Relaxed crystal structures

Rb3FeO4 (Imm2), relaxed in r2SCAN+U:
{"group": "Imm2", "cell": {"a": 6.009, "b": 8.254, "c": 6.583}, "sites": [["Rb", "2a", 0, 0, 0], ["Rb", "4d", 0, 0.2384, 0.4768], ["Fe", "2b", 0, 0.5, 0.0321], ["O", "4c", 0.2838, 0, 0.7011], ["O", "4d", 0, 0.3389, 0.8672]]}
